Relaxed structures: P-4m2 HgCdTe2(100) [zincblende (110)] on Fddd Sc2Te3(001)

3 cells of HgCdTe2(100) on 2 of Sc2Te3(001), with [011] along [100]; the film is strained by +3.5% and +2.9% in the plane and −2.7% along its normal. The learned potential PET-MAD placed the film on the substrate, for up to three pairs of terminations. DFT then relaxed up to 6 Å on each side of the interface, with the rest of the substrate held and the rest of the film rigid, and the same atoms of each slab alone.

The interface (15 Cd, 15 Hg, 32 Sc and 78 Te atoms), relaxed in r2SCAN+rVV10:
140
Lattice="-4.7678 6.7459 0 -9.5447 -6.7459 0 0 0 60.48" pbc="T T F"
Te -9.681 -1.777 7.382
Te -2.524 -1.777 7.382
Te -11.783 1.778 7.386
Te -4.627 1.778 7.386
Sc -11.927 -3.367 7.931
Sc -4.771 -3.367 7.931
Sc -8.351 -3.371 9.429
Sc -10.735 0.004 9.429
Sc -3.579 0.004 9.429
Sc -5.963 3.374 9.429
Te -13.184 -1.579 9.637
Te -6.028 -1.579 9.637
Te -8.289 1.582 9.637
Te -1.132 1.582 9.637
Te -7.147 -5.038 11.553
Sc -11.928 -3.37 11.623
Sc -4.771 -3.37 11.623
Te -9.549 -1.707 11.553
Te -4.759 1.708 11.553
Te -7.16 5.039 11.553
Te -5.963 -1.687 13.631
Te -8.349 1.687 13.631
Te -1.193 1.687 13.631
Te -3.575 5.059 13.631
Sc -8.351 -3.373 13.659
Sc -5.962 3.373 13.659
Sc -4.772 -3.373 15.678
Te -9.56 -1.661 15.688
Te -2.404 -1.661 15.688
Sc -7.156 0 15.698
Sc 0 0 15.698
Te -11.909 1.661 15.688
Te -4.752 1.661 15.688
Sc -2.384 3.373 15.678
Sc -8.351 -3.373 17.717
Te -5.965 -1.685 17.745
Te -8.348 1.685 17.745
Te -1.192 1.685 17.745
Sc -5.962 3.373 17.717
Te -3.576 5.061 17.745
Te -7.159 -5.058 19.812
Te -9.542 -1.688 19.812
Sc -7.156 0 19.84
Sc 0 0 19.84
Te -4.771 1.688 19.812
Te -7.154 5.058 19.812
Sc -8.351 -3.373 21.86
Te -5.947 -1.711 21.869
Sc -10.734 0 21.879
Sc -3.578 0 21.879
Te -8.366 1.711 21.869
Te -1.21 1.712 21.869
Sc -5.962 3.373 21.86
Te -3.558 5.034 21.869
Te -9.543 -1.686 23.926
Te -2.387 -1.686 23.926
Sc -7.156 0 23.898
Sc 0 0 23.898
Te -11.925 1.686 23.926
Te -4.769 1.686 23.926
Te -5.923 -1.711 25.907
Sc -10.733 -0.009 25.977
Sc -3.566 -0.003 25.979
Te -1.166 1.648 26.025
Te -8.361 1.66 25.968
Te -3.592 5.067 25.981
Te -9.47 -1.815 27.946
Sc -4.779 -3.334 28.013
Sc -7.122 -0.072 27.988
Te -4.836 1.733 27.998
Sc -2.408 3.378 28.011
Sc -14.279 -0.041 28.117
Te -11.895 1.664 28.104
Te -7.146 5.03 28.077
Sc -10.596 -0.141 29.888
Sc -3.768 -0.033 29.917
Te -6.037 -1.781 30.016
Te -8.295 1.708 29.98
Te -12.95 -1.686 30.088
Te -1.394 1.66 30.1
Cd -7.318 1.43 32.696
Te -9.693 -0.215 32.793
Te -4.642 0.342 32.772
Cd -2.146 1.692 33.011
Te -4.783 6.665 32.994
Cd -11.978 1.211 33.557
Hg -4.626 -1.575 34.926
Te -7.253 3.287 34.915
Te -7.086 -3.224 35.084
Te -2.458 3.454 35.135
Hg -4.938 4.934 35.115
Hg -9.588 -1.86 35.152
Te -9.572 0.044 37.289
Te -4.801 0.044 37.289
Te -0.03 0.044 37.289
Cd -11.957 1.653 37.289
Cd -7.186 1.653 37.289
Cd -2.415 1.653 37.289
Te -7.187 -3.34 39.531
Hg -9.573 -1.729 39.531
Hg -4.802 -1.729 39.531
Te -7.184 3.406 39.531
Te -2.413 3.406 39.531
Hg -4.799 5.017 39.531
Te -9.572 0.044 41.773
Te -4.801 0.044 41.773
Te -0.03 0.044 41.773
Cd -11.957 1.653 41.773
Cd -7.186 1.653 41.773
Cd -2.415 1.653 41.773
Te -7.187 -3.34 44.015
Hg -9.573 -1.729 44.015
Hg -4.802 -1.729 44.015
Te -7.184 3.406 44.015
Te -2.413 3.406 44.015
Hg -4.799 5.017 44.015
Te -9.572 0.044 46.257
Te -4.801 0.044 46.257
Te -0.03 0.044 46.257
Cd -11.957 1.653 46.256
Cd -7.186 1.653 46.256
Cd -2.415 1.653 46.256
Te -7.187 -3.34 48.498
Hg -9.573 -1.729 48.498
Hg -4.802 -1.729 48.498
Te -7.184 3.406 48.498
Te -2.413 3.406 48.498
Hg -4.799 5.017 48.498
Te -9.573 -6.654 50.731
Te -9.57 0.092 50.731
Te -4.799 0.092 50.731
Cd -7.186 -5.054 50.792
Cd -7.183 1.692 50.792
Cd -2.412 1.692 50.792
Hg -9.57 -2.177 52.381
Hg -4.8 -2.177 52.381
Hg -4.797 4.569 52.381
Te -7.186 -3.438 53.117
Te -7.183 3.307 53.117
Te -2.412 3.307 53.117

The strained slab of P-4m2 HgCdTe2(100) [zincblende (110)] alone (15 Cd, 15 Hg and 30 Te atoms), relaxed in r2SCAN+rVV10:
60
Lattice="-4.7678 6.7459 0 -9.5447 -6.7459 0 0 0 33.6" pbc="T T F"
Te -9.577 -0.055 6.559
Te -4.807 -0.052 6.561
Te -4.801 6.693 6.561
Cd -11.961 1.215 7.333
Cd -7.193 1.217 7.333
Cd -2.421 1.214 7.334
Hg -9.577 -1.652 8.872
Hg -4.808 -1.652 8.872
Hg -4.804 5.093 8.872
Te -11.964 -3.287 9.001
Te -7.195 -3.288 9
Te -7.193 3.459 9.001
Te -9.581 0.045 11.213
Te -4.81 0.045 11.213
Te -0.039 0.045 11.213
Cd -11.966 1.654 11.213
Cd -7.195 1.654 11.213
Cd -2.424 1.654 11.213
Te -7.196 -3.339 13.454
Hg -9.582 -1.729 13.455
Hg -4.811 -1.729 13.455
Te -7.193 3.407 13.454
Te -2.422 3.407 13.454
Hg -4.808 5.017 13.455
Te -9.581 0.045 15.697
Te -4.81 0.045 15.697
Te -0.039 0.045 15.697
Cd -11.966 1.654 15.696
Cd -7.195 1.654 15.696
Cd -2.424 1.654 15.696
Te -7.196 -3.339 17.938
Hg -9.582 -1.729 17.938
Hg -4.811 -1.729 17.938
Te -7.193 3.407 17.938
Te -2.422 3.407 17.938
Hg -4.808 5.017 17.938
Te -9.581 0.045 20.18
Te -4.81 0.045 20.18
Te -0.039 0.045 20.18
Cd -11.966 1.654 20.18
Cd -7.195 1.654 20.18
Cd -2.424 1.654 20.18
Te -7.196 -3.339 22.422
Hg -9.582 -1.729 22.422
Hg -4.811 -1.729 22.422
Te -7.193 3.407 22.422
Te -2.422 3.407 22.422
Hg -4.808 5.017 22.422
Te -9.582 -6.653 24.655
Cd -7.195 -5.053 24.716
Te -9.579 0.093 24.655
Te -4.808 0.093 24.655
Cd -7.192 1.692 24.716
Cd -2.421 1.692 24.716
Hg -9.579 -2.176 26.305
Hg -4.809 -2.176 26.305
Hg -4.805 4.57 26.305
Te -7.195 -3.438 27.041
Te -7.192 3.308 27.041
Te -2.421 3.308 27.041

The interface (15 Cd, 15 Hg, 32 Sc and 78 Te atoms), relaxed in r2SCAN+rVV10:
140
Lattice="-4.7678 6.7459 0 -9.5447 -6.7459 0 0 0 60.48" pbc="T T F"
Te -9.681 -1.777 7.331
Te -2.524 -1.777 7.331
Te -11.783 1.778 7.336
Te -4.627 1.778 7.336
Sc -11.927 -3.367 7.88
Sc -4.771 -3.367 7.88
Sc -8.351 -3.371 9.379
Sc -10.735 0.004 9.378
Sc -3.579 0.004 9.378
Sc -5.963 3.374 9.379
Te -13.184 -1.579 9.586
Te -6.028 -1.579 9.586
Te -8.289 1.582 9.586
Te -1.132 1.582 9.586
Te -7.147 -5.038 11.502
Te -9.549 -1.707 11.502
Te -4.759 1.708 11.502
Te -7.16 5.039 11.502
Sc -11.928 -3.37 11.572
Sc -4.771 -3.37 11.572
Sc -8.351 -3.373 13.608
Te -5.963 -1.687 13.58
Te -8.349 1.687 13.58
Te -1.193 1.687 13.58
Sc -5.962 3.373 13.608
Te -3.575 5.059 13.58
Sc -4.772 -3.373 15.628
Te -9.56 -1.661 15.637
Te -2.404 -1.661 15.637
Sc -7.156 0 15.647
Sc 0 0 15.647
Te -11.909 1.661 15.637
Te -4.752 1.661 15.637
Sc -2.384 3.373 15.628
Sc -8.351 -3.373 17.666
Te -5.965 -1.685 17.694
Te -8.348 1.685 17.694
Te -1.192 1.685 17.694
Sc -5.962 3.373 17.666
Te -3.576 5.061 17.694
Te -7.159 -5.058 19.761
Te -9.542 -1.688 19.761
Sc -7.156 0 19.79
Sc 0 0 19.79
Te -4.771 1.688 19.761
Te -7.154 5.058 19.761
Sc -8.351 -3.373 21.809
Te -5.947 -1.711 21.818
Sc -10.734 0 21.828
Sc -3.578 0 21.828
Te -8.366 1.711 21.818
Te -1.21 1.712 21.818
Sc -5.962 3.373 21.809
Te -3.558 5.034 21.818
Sc -7.156 0 23.847
Sc 0 0 23.847
Te -9.543 -1.686 23.876
Te -2.387 -1.686 23.876
Te -11.925 1.686 23.876
Te -4.769 1.686 23.876
Te -13.081 -1.709 25.86
Te -5.981 -1.67 25.945
Sc -10.72 0.002 25.92
Sc -3.583 -0.009 25.923
Te -8.333 1.667 25.947
Te -1.205 1.661 25.93
Te -7.227 -5.002 27.938
Te -7.088 4.946 27.911
Sc -4.728 6.674 27.94
Sc -4.787 -3.382 27.982
Sc -11.935 -3.318 27.968
Te -9.533 -1.716 28.015
Te -4.742 1.689 28.036
Sc -7.153 0.001 28.063
Sc -3.468 -0.111 29.823
Sc -10.893 -0.004 29.845
Te -10.691 -5.05 29.936
Te -8.546 1.64 30.034
Te -3.631 4.988 29.984
Te -5.805 -1.659 30.053
Hg -9.755 -5.245 32.685
Te -11.862 0.335 32.732
Te -2.655 -0.128 32.774
Te -7.316 -0.134 32.904
Hg -5 1.203 33.531
Hg -9.409 1.483 33.539
Te -9.784 -3.404 34.919
Cd -11.985 -1.553 34.881
Te -4.842 3.537 35.046
Cd -7.472 -1.781 35.128
Cd -2.5 -1.736 35.081
Te -4.951 -3.131 35.233
Hg -9.692 -5.065 37.283
Te -12.074 0.07 37.283
Te -7.304 0.07 37.283
Te -2.533 0.07 37.283
Hg -9.689 1.68 37.283
Hg -4.918 1.681 37.283
Te -9.691 -3.292 39.525
Te -4.921 -3.292 39.525
Cd -12.076 -1.683 39.524
Cd -7.306 -1.683 39.524
Cd -2.535 -1.683 39.524
Te -4.918 3.454 39.525
Hg -9.692 -5.065 41.767
Te -12.074 0.07 41.766
Te -7.304 0.07 41.766
Te -2.533 0.07 41.766
Hg -9.689 1.68 41.767
Hg -4.918 1.681 41.767
Te -9.691 -3.292 44.008
Te -4.921 -3.292 44.008
Cd -12.076 -1.683 44.008
Cd -7.306 -1.683 44.008
Cd -2.535 -1.683 44.008
Te -4.918 3.454 44.008
Hg -9.692 -5.065 46.25
Te -12.074 0.07 46.25
Te -7.304 0.07 46.25
Te -2.533 0.07 46.25
Hg -9.689 1.68 46.25
Hg -4.918 1.681 46.25
Te -9.691 -3.292 48.492
Te -4.921 -3.292 48.492
Cd -12.076 -1.683 48.492
Cd -7.306 -1.683 48.492
Cd -2.535 -1.683 48.492
Te -4.918 3.454 48.492
Te -12.072 0.124 50.704
Te -7.302 0.124 50.704
Te -2.531 0.124 50.704
Hg -9.687 -4.988 50.833
Hg -9.684 1.758 50.833
Hg -4.913 1.758 50.833
Cd -12.073 -2.123 52.37
Cd -7.302 -2.123 52.37
Cd -7.299 4.623 52.37
Te -9.687 -3.391 53.145
Te -4.916 -3.391 53.145
Te -4.913 3.355 53.145

The strained slab of P-4m2 HgCdTe2(100) [zincblende (110)] alone (15 Cd, 15 Hg and 30 Te atoms), relaxed in r2SCAN+rVV10:
60
Lattice="-4.7678 6.7459 0 -9.5447 -6.7459 0 0 0 33.6" pbc="T T F"
Te -12.079 -0.023 6.557
Te -7.31 -0.024 6.559
Te -2.539 -0.024 6.559
Hg -9.696 -5.512 7.296
Hg -9.694 1.236 7.298
Hg -4.924 1.236 7.297
Te -9.697 -3.246 8.945
Te -4.925 -3.244 8.947
Cd -12.081 -1.642 8.884
Cd -7.311 -1.644 8.885
Cd -2.538 -1.643 8.885
Te -4.922 3.501 8.945
Hg -9.7 -5.066 11.181
Te -12.082 0.069 11.181
Te -7.311 0.069 11.181
Te -2.541 0.069 11.181
Hg -9.697 1.68 11.181
Hg -4.926 1.68 11.181
Te -9.699 -3.292 13.423
Te -4.928 -3.292 13.423
Cd -12.084 -1.683 13.422
Cd -7.313 -1.683 13.422
Cd -2.542 -1.683 13.422
Te -4.925 3.454 13.423
Hg -9.7 -5.066 15.664
Te -12.082 0.069 15.664
Te -7.311 0.069 15.664
Te -2.541 0.069 15.664
Hg -9.697 1.68 15.664
Hg -4.926 1.68 15.664
Te -9.699 -3.292 17.906
Te -4.928 -3.292 17.906
Cd -12.084 -1.683 17.906
Cd -7.313 -1.683 17.906
Cd -2.542 -1.683 17.906
Te -4.925 3.454 17.906
Hg -9.7 -5.066 20.148
Te -12.082 0.069 20.148
Te -7.311 0.069 20.148
Te -2.541 0.069 20.148
Hg -9.697 1.68 20.148
Hg -4.926 1.68 20.148
Te -9.699 -3.292 22.39
Te -4.928 -3.292 22.39
Cd -12.084 -1.683 22.39
Cd -7.313 -1.683 22.39
Cd -2.542 -1.683 22.39
Te -4.925 3.454 22.39
Te -12.08 0.124 24.602
Te -7.309 0.124 24.602
Te -2.538 0.124 24.602
Hg -9.695 -4.988 24.73
Hg -9.692 1.758 24.73
Hg -4.921 1.758 24.73
Cd -12.08 -2.123 26.268
Cd -7.31 -2.123 26.268
Cd -7.307 4.623 26.268
Te -9.695 -3.391 27.043
Te -4.924 -3.391 27.043
Te -4.921 3.355 27.043
